Relaxed surfaces of BaTa12S8 (C2)

Miller indices refer to the conventional cell with roughly a = 19.8 Å, b = 5.6 Å, c = 7.5 Å, beta = 90.5°. A slab's termination, or an adsorbate's site, needn't be the most stable one. Unless it was free, the lattice is the bulk crystal's, which may come from another functional.

A (100) slab with S8Ta12 beyond the crystal's formula (1 Ba, 16 S and 24 Ta atoms), relaxed in r2SCAN:
41
Lattice="5.6033 0 0 0 7.4005 0 0 0 33.6757" pbc="T T F"
S 2.15 1.3 7.928
S 4.951 6.386 7.927
Ta 4.173 0.887 9.246
Ta 1.372 6.798 9.245
S 4.88 3.194 9.287
S 2.077 4.491 9.283
Ta 1.376 2.217 10.179
Ta 4.177 5.468 10.177
Ta 5.59 0.11 11.632
Ta 2.787 0.174 11.633
Ta 4.293 2.726 11.665
Ta 1.497 4.957 11.663
Ta 1.402 2.221 13.105
Ta 4.2 5.459 13.097
Ta 4.185 0.872 14.02
Ta 1.377 6.813 14.023
S 4.925 3.18 14.058
S 2.101 4.506 14.053
S 2.173 1.298 15.394
S 4.971 6.38 15.39
Ba 3.457 3.882 16.838
S 4.971 1.385 18.286
S 2.173 6.467 18.282
S 2.101 3.258 19.622
S 4.925 4.584 19.617
Ta 1.377 0.951 19.653
Ta 4.185 6.893 19.655
Ta 4.2 2.305 20.578
Ta 1.402 5.544 20.571
Ta 2.787 0.19 22.042
Ta 5.59 0.254 22.044
Ta 1.497 2.808 22.013
Ta 4.293 5.038 22.011
Ta 4.177 2.297 23.498
Ta 1.376 5.548 23.496
Ta 1.372 0.966 24.43
S 2.077 3.273 24.392
S 4.88 4.571 24.388
Ta 4.173 6.878 24.43
S 4.951 1.378 25.748
S 2.15 6.464 25.747

A (100) slab (2 Ba, 16 S and 24 Ta atoms), relaxed in r2SCAN:
42
Lattice="5.6033 0 0 0 14.801 0 0 0 26.1827" pbc="T T F"
Ba 3.356 3.673 8.291
S 4.957 1.233 9.326
S 2.186 6.305 9.294
S 4.995 8.59 9.35
S 2.163 13.728 9.341
Ta 1.343 0.777 10.738
S 4.94 4.412 10.694
Ta 4.199 6.728 10.721
Ta 1.385 8.197 10.713
S 2.105 10.493 10.698
S 4.893 11.813 10.66
Ta 4.147 14.105 10.715
S 2.071 3.086 10.762
Ta 1.407 5.388 11.631
Ta 4.208 9.533 11.61
Ta 1.376 12.768 11.597
Ta 4.189 2.134 11.662
Ta 2.775 0.018 13.089
Ta 5.576 0.073 13.094
Ta 1.491 2.66 13.121
Ta 4.308 4.847 13.095
Ta 2.805 7.411 13.086
Ta 0.003 7.481 13.097
Ta 1.506 10.045 13.088
Ta 4.293 12.232 13.062
Ta 1.387 12.758 14.521
Ta 4.177 2.124 14.585
Ta 1.406 5.359 14.572
Ta 4.209 9.504 14.552
S 4.873 11.806 15.421
Ta 4.145 14.115 15.445
Ta 1.345 0.787 15.468
S 2.091 3.079 15.523
S 4.906 4.399 15.485
Ta 4.187 6.695 15.47
Ta 1.398 8.164 15.462
S 2.138 10.48 15.489
S 4.965 1.164 16.842
S 2.193 6.302 16.833
S 4.988 8.587 16.888
S 2.156 13.659 16.856
Ba 0.554 11.219 17.892
